Relaxed structures: amorphous Si91Ca9 oxynitride with 39% N

A learned potential made each cell by melting and quenching, and DFT then relaxed it at 0 K.

A cell of the glass, with its volume free (Ca3N24O37Si35), relaxed in r2SCAN+rVV10:
99
Lattice="10.7199 0 0 0 10.7199 0 0 0 10.7199" pbc="T T T"
O 0.738 5.849 0.004
N 5.964 0.65 0.251
O 9.812 8.544 0.271
N 8.343 0.058 0.518
O 5.779 4.697 0.46
Si 9.912 10.239 0.459
O 4.191 8.532 0.616
O 8.981 5.18 0.771
Si 1.635 6.879 0.773
Si 4.404 0.608 0.872
O 3.741 2.058 1.177
N 7.738 2.67 1.224
Si 7.284 1.119 1.402
N 3.075 6.244 1.387
Si 0.399 3.024 1.499
N 1.918 3.761 1.85
Si 8.481 4.002 1.845
Si 4.139 7.503 1.834
Si 10.062 8.168 1.872
Si 5.875 5.186 2.022
O 10.473 9.89 2.051
N 1.086 1.479 2.175
O 5.58 6.833 2.181
N 0.839 7.501 2.17
Si 2.621 2.306 2.35
N 4.354 10.673 2.424
O 9.931 3.522 2.525
Si 2.853 4.963 2.516
O 8.781 7.618 2.603
O 6.986 0.362 2.848
N 7.433 5.065 2.794
N 4.516 4.549 2.954
Si 0.576 0.219 3.157
N 3.369 8.083 3.319
Si 5.544 0.593 3.566
Si 8.323 6.362 3.632
Si 1.771 7.287 3.632
Si 3.534 9.802 3.627
N 1.858 5.563 3.844
O 5.667 2.167 3.92
O 3.172 2.478 3.882
O 9.8 5.712 3.994
O 10.015 0.264 4.139
N 1.891 10.294 4.052
Si 4.583 3.339 4.274
Si 0.381 4.956 4.602
Ca 5.222 6.369 4.845
N 4.742 10.369 4.753
N 7.521 7.054 4.906
O 0.098 3.399 4.991
N 0.986 7.932 5.017
Si 1.546 9.475 5.546
Si 9.575 0.053 5.679
N 4.879 4.127 5.673
O 8.18 10.011 5.97
O 9.313 1.532 6.209
O 0.454 5.51 6.154
Si 10.357 2.74 6.401
Si 0.422 7.077 6.399
N 3.047 9.228 6.368
O 0.221 10.079 6.37
Si 4.226 10.539 6.359
Si 7.982 7.205 6.49
O 3.425 1.196 6.736
N 3.886 6.362 6.751
O 9.643 7.594 6.873
O 0.926 2.053 7.059
Si 4.146 4.707 7.064
O 7.875 5.685 7.1
O 5.605 10.503 7.203
Si 3.219 7.744 7.345
Si 7.163 9.949 7.296
O 2.799 3.79 7.361
N 6.938 8.22 7.45
Si 2.463 2.245 7.535
O 9.466 3.55 7.494
O 1.494 7.489 7.593
Si 8.6 4.753 8.143
O 4.938 4.409 8.525
N 7.847 0.011 8.613
N 4.199 8.219 8.731
Si 5.933 7.878 8.844
Ca 0.051 8.747 8.828
O 2.168 9.798 8.815
O 9.693 5.517 9.044
O 2.402 1.781 9.101
O 7.476 4.05 9.125
O 6.332 6.419 9.371
Ca 8.932 1.989 9.586
Si 6.067 4.847 9.577
Si 1.826 0.409 9.69
Si 3.25 8.925 9.981
O 6.47 8.867 10.025
N 0.229 0.236 10.138
Si 7.088 10.359 10.072
O 1.887 8.078 10.429
Si 10.211 4.866 10.464
N 10.619 3.249 10.628
O 3.177 10.597 10.683

A cell of the glass, with its volume free (Ca4N24O38Si35), relaxed in r2SCAN+rVV10:
101
Lattice="11.0771 0 0 0 11.0771 0 0 0 11.0771" pbc="T T T"
Ca 3.082 6.091 0.09
O 2.083 1.145 0.326
Si 5.613 8.09 0.272
O 7.565 1.166 0.364
N 0.741 7.111 0.386
N 0.359 9.975 0.437
Si 1.934 10.622 0.508
N 4.909 0.101 0.748
Si 6.018 1.431 0.805
Ca 10.955 4.74 0.849
N 2.234 3.972 0.929
O 7.095 8.029 0.959
Si 0.131 8.432 1.281
O 8.602 5.768 1.437
O 9.601 8.311 1.377
N 4.545 8.55 1.553
Si 8.354 7.392 1.692
N 2.543 10.263 2.036
Si 4.269 10.274 2.101
O 5.933 2.106 2.245
N 3.295 5.889 2.385
Si 2.688 4.341 2.519
O 9.817 3.659 2.692
Si 4.038 7.312 2.795
O 0.671 8.544 2.81
Si 8.618 4.907 2.886
O 3.547 3.033 3.112
O 5.531 6.893 3.346
O 8.079 7.498 3.291
Si 2.017 9.276 3.342
O 4.448 0.351 3.368
Si 4.759 1.979 3.364
O 1.245 4.33 3.473
N 7.227 4.455 3.577
O 9.918 5.781 3.628
O 6.502 9.599 3.554
Si 6.628 7.933 3.794
Si 10.775 4.404 3.895
N 3.306 8.378 3.87
O 5.496 2.535 4.734
O 1.667 10.142 4.717
Si 6.305 3.998 4.849
Si 6.791 9.88 5.164
N 10.282 4.027 5.508
N 6.522 8.183 5.496
O 8.355 10.266 5.48
O 5.174 4.979 5.664
O 7.933 5.892 5.697
Ca 4.057 9.137 5.815
O 5.728 10.739 5.951
O 7.407 3.47 6.059
Si 8.668 4.516 6.12
Si 1.075 10.2 6.19
O 10.756 9.428 6.327
O 0.771 0.676 6.473
Si 7.31 7.109 6.557
Si 9.175 9.478 6.64
N 2.66 2.78 6.651
O 3.407 7.04 6.653
Ca 6.4 1.556 6.878
Si 4.661 5.864 6.943
Si 1.306 2.035 7.048
Si 10.881 4.31 7.111
N 8.688 7.904 7.15
O 0.967 5.454 7.197
O 2.287 9.637 7.225
N 9.33 4.739 7.665
Si 2.246 6.349 7.695
N 6.067 6.539 7.66
N 0.127 2.8 7.954
Si 3.381 3.472 7.991
O 4.989 2.934 8.064
N 3.495 5.173 8.069
O 8.73 10.096 8.121
O 7.308 1.483 8.804
N 1.524 7.528 8.794
Si 8.669 8.53 8.753
Si 1.947 9.296 8.857
O 0.695 10.353 8.889
O 4.732 0.524 9.149
Si 8.932 4.748 9.303
Si 6.435 6.503 9.372
Si 4.688 2.124 9.477
Si 10.541 2.321 9.509
N 3.075 2.74 9.536
O 7.513 7.755 9.496
O 7.439 5.225 9.61
N 10.064 8.591 9.694
O 10.208 5.793 9.813
N 9.868 0.773 9.904
Si 0.05 7.221 9.933
Si 8.281 1.6 10.029
N 9.134 3.188 9.97
Si 10.597 10.265 10.036
O 5.605 9.276 10.162
N 2.89 9.885 10.196
Si 4.532 10.45 10.298
O 0.547 2.949 10.514
N 5.232 6.682 10.501
O 5.476 2.537 10.8
Si 2.108 2.704 10.955

A cell of the glass, with its volume free (Ca3N24O37Si35), relaxed in r2SCAN+rVV10:
99
Lattice="10.6405 0 0 0 10.6405 0 0 0 10.6405" pbc="T T T"
O 5.944 1.207 0.001
O 9.13 3.376 0.349
O 3.725 10.505 0.34
N 6.483 4.09 0.636
Si 3.228 8.974 0.563
Si 2.306 2.452 0.665
Ca 1.687 5.677 0.688
N 3.976 2.603 0.901
O 1.631 9.143 0.906
Si 0.815 10.598 0.871
Si 4.673 1.029 0.961
O 8.472 6.72 1.076
O 1.409 3.612 1.278
O 4.126 5.39 1.308
Si 7.899 3.476 1.437
Si 4.935 3.947 1.371
Si 8.639 0.365 1.458
O 1.823 1.113 1.495
N 7.794 1.854 1.943
N 4.064 8.276 1.926
N 10.202 0.108 1.951
N 5.215 0.389 2.467
Si 3.87 6.57 2.523
Si 8.742 6.276 2.597
O 7.747 10.159 2.591
N 8.355 4.568 2.751
N 2.277 6.359 2.8
Si 6.816 0.835 2.939
O 5.244 3.561 2.915
O 10.31 6.724 2.918
Si 4.634 9.489 3.037
Ca 0.392 2.422 3.121
N 4.999 6.101 3.788
Si 0.999 6.21 3.776
N 7.892 7.083 3.836
O 5.8 8.735 3.843
Ca 10.516 9.5 3.814
O 0.61 4.686 4.235
Si 6.241 7.239 4.23
O 3.579 9.885 4.227
Si 5.147 4.384 4.297
O 7.026 1.424 4.41
Si 8.139 4.214 4.447
O 0.878 0.843 4.588
N 9.196 2.917 4.878
O 6.601 4.216 4.977
O 1.148 7.186 5.089
O 4.071 3.563 5.216
O 8.99 0.026 5.409
Si 8.324 1.557 5.39
N 8.946 5.314 5.498
Si 10.375 4.307 5.623
Si 8.306 6.891 5.58
Si 4.117 10.242 5.738
N 6.566 7.154 5.919
O 5.631 0.121 5.976
Si 1.381 0.559 6.087
O 0.78 3.088 6.136
N 3.092 0.925 6.223
N 9.467 7.965 6.29
N 0.671 9.584 6.271
Si 3.728 2.556 6.51
Si 0.633 7.868 6.463
O 4.177 8.761 6.455
Si 9.593 9.677 6.585
O 7.644 1.747 6.847
Si 5.262 7.59 6.933
O 0.422 5.232 6.973
Si 6.2 1.088 7.159
O 5.131 2.288 7.291
O 0.847 1.131 7.522
Si 1.151 3.866 7.537
N 4.089 6.431 7.464
N 2.899 3.668 7.577
O 1.531 7.592 7.808
O 9.106 10.243 7.984
Si 3.89 4.901 8.265
O 6.003 8.116 8.263
O 6.368 0.129 8.421
Si 2.892 7.122 8.522
N 0.053 3.264 8.809
O 5.321 4.509 8.927
Si 0.693 1.599 9.041
O 2.687 5.602 9.25
N 8.189 5.324 9.363
Si 9.49 9.802 9.527
Si 9.598 4.268 9.706
N 9.563 8.174 9.66
O 2.101 2.035 9.751
Si 5.426 7.96 9.755
N 3.641 8.068 9.779
N 0.24 0.201 9.912
Si 6.553 5.104 9.887
Si 6.698 10.594 9.977
O 10.411 5.633 10.218
Si 9.092 6.715 10.175
O 5.992 6.578 10.333
N 8.299 10.624 10.471
O 6.039 9.211 10.55

A cell of the glass, with its volume free (Ca4N24O38Si35), relaxed in r2SCAN+rVV10:
101
Lattice="11.0603 0 0 0 11.0603 0 0 0 11.0603" pbc="T T T"
O 7.927 1.502 0.117
N 1.3 4.979 0.187
O 1.322 9.518 0.217
N 6.755 3.963 0.29
Si 4.033 0.149 0.42
O 5.581 0.438 0.362
N 9.306 5.851 0.652
Si 9.605 7.603 0.653
O 3.835 9.41 1
O 10.018 10.95 1
Si 10.981 5.568 1.095
Si 7.437 2.658 1.177
Si 7.892 5.007 1.227
O 3.033 0.986 1.311
N 0.076 7.319 1.317
O 8.725 8.64 1.546
Si 2.316 5.225 1.583
Ca 0.999 11.058 1.774
O 8.585 3.591 1.882
O 3.625 4.405 1.899
N 2.7 6.963 2.013
Si 9.145 10.137 2.056
O 7.056 5.948 2.181
O 6.454 1.966 2.256
Si 3.393 8.489 2.337
N 0.802 4.913 2.479
Si 1.134 7.685 2.535
O 7.847 10.925 2.55
Ca 4.08 2.422 2.847
O 4.999 0.216 3.083
Ca 5.17 5.668 3.1
N 1.944 9.167 3.06
Si 6.645 0.624 3.328
O 10.225 9.976 3.338
O 4.592 8.627 3.422
O 0.574 7.094 3.943
Si 0.629 5.449 4.049
O 5.317 3.769 4.212
Si 4.866 10.077 4.225
O 6.971 1.609 4.602
N 6.458 10.22 4.657
Si 2.096 9.318 4.805
N 10.388 4.941 4.943
N 2.198 5.123 4.912
O 7.766 4.023 5.029
Si 10.138 9.793 4.964
N 2.966 2.192 5.079
Si 6.47 3.087 5.071
N 3.393 10.428 5.117
O 9.512 8.357 5.33
O 2.574 7.856 5.385
O 9.023 10.866 5.525
N 0.69 9.91 5.584
Si 8.824 4.986 5.705
Si 2.54 3.637 5.829
O 8.029 6.406 5.933
Si 7.501 10.406 5.92
Si 3.156 0.864 6.022
Si 2.249 6.433 6.064
Si 0.016 4.719 6.535
O 6.013 2.768 6.613
Si 8.639 7.767 6.574
N 1.092 3.406 6.772
O 3.712 4.236 6.813
O 0.825 6.156 6.797
N 7.57 9.034 7.002
O 6.802 0.276 7.188
O 1.513 0.769 7.228
N 9.535 4.49 7.158
Si 0.969 10.192 7.309
N 4.182 0.782 7.409
O 3.234 6.682 7.491
Si 5.733 1.575 7.629
O 9.558 7.388 7.838
N 2.487 9.424 7.795
Si 0.741 2.176 7.958
O 5.191 9.48 8.246
Si 3.975 4.93 8.253
N 10.754 9.841 8.273
Si 6.779 9.854 8.263
Si 3.841 10.402 8.349
N 10.195 2.008 8.394
Si 2.432 7.821 8.492
Si 9.561 3.582 8.578
Si 10.522 8.266 8.812
N 5.423 4.794 8.922
O 0.913 7.492 8.917
O 2.6 4.925 9.083
N 6.108 1.993 9.236
O 8.091 3.779 9.177
O 1.594 2.613 9.337
O 10.808 4.453 9.325
Si 6.507 3.756 9.638
N 7.408 10.449 9.647
Ca 9.674 0.16 9.842
Si 1.309 4.21 9.753
O 3.229 7.917 9.909
N 3.446 10.669 9.982
O 9.725 8.263 10.235
Si 6.737 0.763 10.301
Si 2.742 9.262 10.693

A cell of the glass, with its volume free (Ca3N24O37Si35), relaxed in r2SCAN+rVV10:
99
Lattice="10.7783 0 0 0 10.7783 0 0 0 10.7783" pbc="T T T"
N 8.339 0.361 0.115
O 10.613 4.047 0.108
Si 9.812 10.429 0.253
Si 9.698 7.336 0.436
N 2.062 9.427 0.404
N 7.945 3.138 0.468
Si 2.02 7.704 0.546
Ca 2.096 3.415 0.554
O 5.503 5.418 0.599
Si 6.33 2.591 0.994
N 0.487 7.022 0.999
O 5.762 8.399 1.023
Si 9.449 3.546 1.21
Si 2.673 10.728 1.442
O 5.988 1.102 1.58
O 10.359 2.305 1.804
N 3.125 7.386 1.822
O 8.651 7.455 1.849
Ca 7.495 9.754 1.865
O 10.1 10.445 1.903
Si 4.496 8.425 2.001
N 9.409 5.029 2.105
O 4.07 10.107 2.123
Si 5.612 5.066 2.211
Si 0.308 5.772 2.183
O 6.137 3.548 2.3
N 1.742 4.946 2.266
Si 0.033 0.94 2.627
N 1.735 0.655 2.743
Si 8.305 6.146 2.839
Si 2.861 6.012 2.938
Si 5.227 0.696 3.03
O 4.248 5.185 3.023
N 6.619 6.116 3.109
N 4.09 1.671 3.636
O 4.812 8.104 3.562
O 0.095 6.51 3.662
N 6.405 10.582 3.731
O 10.24 1.256 4.107
Si 2.61 1.393 4.275
O 10.233 3.991 4.25
Si 5.858 7.18 4.354
O 2.629 6.525 4.508
O 1.596 2.649 4.643
O 8.634 5.987 4.601
Si 10.268 5.506 4.769
Si 10.764 2.603 4.859
N 7.131 8.208 4.862
Si 6.764 9.918 5.186
N 5.026 6.695 5.824
O 9.654 7.764 5.755
O 8.213 10.43 5.811
N 2.557 0.697 5.95
Si 3.335 6.953 5.907
Si 8.129 7.236 5.856
O 0.778 9.5 5.933
O 0.151 5.451 6.219
O 3.114 8.562 6.248
O 10.068 2.609 6.283
O 5.643 10.218 6.378
Si 2.237 9.887 6.56
Si 10.595 8.544 6.779
N 2.693 6.044 7.275
N 7.449 6.747 7.262
Si 5.787 6.883 7.398
Si 8.642 10.448 7.36
Si 1.018 6.017 7.456
Si 2.288 1.369 7.566
O 0.618 7.546 7.724
O 9.685 9.314 7.798
Si 10.115 2.388 7.871
Si 5.743 9.957 8.001
O 0.987 2.254 8.064
N 9.227 1.015 8.182
O 5.385 8.371 8.154
N 2.12 10.499 8.216
O 3.513 2.123 8.36
N 7.34 10.171 8.428
N 9.287 3.671 8.721
N 5.011 6.026 8.721
O 0.685 5.195 8.796
Si 3.328 6.078 8.906
O 7.038 2.024 9.04
O 4.947 0.136 9.093
Si 7.939 0.7 9.342
O 6.73 4.552 9.321
Si 7.794 3.379 9.512
Si 10.053 4.964 9.587
Si 4.246 1.51 9.712
O 3.387 4.679 9.834
Si 5.143 4.595 9.904
O 2.557 7.167 9.855
Si 1.81 10.56 9.893
Ca 6.844 7.096 10.018
N 9.11 6.236 10.107
O 0.289 0.307 10.227
N 5.071 2.843 10.544
N 2.896 0.965 10.748
O 9.616 8.85 10.672

A cell of the glass, with its volume free (Ca4N24O38Si35), relaxed in r2SCAN+rVV10:
101
Lattice="10.7392 0 0 0 10.7392 0 0 0 10.7392" pbc="T T T"
O 0.754 2.494 0.097
O 2.945 8.554 0.095
Si 6.538 8.954 0.064
O 9.84 0.335 0.226
O 3.783 6.157 0.362
N 5.744 4.45 0.539
Si 2.627 5.02 0.483
Si 2.246 2.055 0.595
N 7.06 10.469 0.57
O 5.497 1.863 0.84
N 3.234 3.477 0.834
Si 3.877 7.649 1.032
O 5.386 8.258 1.007
Si 7.183 4.984 1.248
Si 8.647 0.016 1.27
Si 4.836 3.246 1.417
N 1.093 9.779 1.389
Si 10.528 8.703 1.578
Si 6.407 0.827 1.699
Ca 10.073 5.327 1.827
O 1.696 5.499 1.787
O 9.142 9.418 2.032
O 2.127 1.454 2.122
N 8.027 1.281 2.218
O 7.859 3.914 2.25
O 7.125 6.285 2.229
O 10.305 3.166 2.328
O 3.316 7.419 2.541
O 10.723 7.455 2.578
Si 8.835 2.693 2.731
Si 1.633 10.715 2.701
N 5.55 0.321 3.053
N 5.055 3.064 3.172
Si 2.44 6.179 3.166
O 3.01 9.995 3.204
O 3.556 5.053 3.578
N 0.512 0.246 3.883
Si 7.483 6.169 3.878
Si 4.335 10.294 4.011
Si 5.455 1.678 4.121
N 9.131 6.013 4.062
Ca 0.755 2.58 4.23
Si 10.39 7.153 4.248
Si 4.858 4.38 4.292
O 9.036 2.595 4.359
O 6.309 5.086 4.394
N 1.393 6.477 4.485
O 6.759 7.446 4.691
O 4.834 9.02 4.823
O 6.735 1.955 5.057
N 9.994 8.525 5.08
Si 10.438 10.138 5.064
O 8.83 0.108 5.232
N 4.338 0.86 5.169
Si 8.274 1.626 5.416
O 4.036 6.624 5.519
Si 5.298 7.636 5.451
O 4.534 3.746 5.781
Si 2.351 6.922 5.924
O 0.209 2.947 6.259
N 2.171 8.484 6.332
Ca 8.01 8.929 6.306
O 0.277 10.594 6.545
Si 4.933 0.455 6.738
O 6.442 10.677 6.942
O 8.513 2.083 6.969
O 5.886 7.868 6.973
O 2.081 5.862 7.175
Si 4.169 3.363 7.325
Si 10.037 2.662 7.483
O 2.526 3.345 7.588
N 3.71 10.414 7.708
Si 2.694 9.013 7.775
N 4.787 1.868 7.867
Si 0.133 10.52 8.125
Si 2.561 4.848 8.315
O 9.569 4.012 8.36
N 4.307 4.625 8.517
O 3.705 7.822 8.479
Si 5.308 7.795 8.507
O 9.482 9.603 8.509
N 10.548 1.397 8.598
O 8.973 7.042 8.604
Si 3.596 0.951 8.792
Ca 7.098 1.268 8.793
O 6.873 3.893 8.871
N 1.428 9.625 8.886
N 6.158 6.475 9.267
O 5.856 9.117 9.312
Si 8.426 3.901 9.531
Si 5.648 4.838 9.521
Si 9.439 8.345 9.569
Si 7.794 6.659 9.712
O 1.843 5.041 9.777
N 2.967 1.023 10.245
Si 10.152 1.778 10.225
N 8.638 2.481 10.313
N 7.997 8.127 10.543
N 8.293 5.288 10.635
Si 1.47 9.162 10.553
N 10.727 8.163 10.659
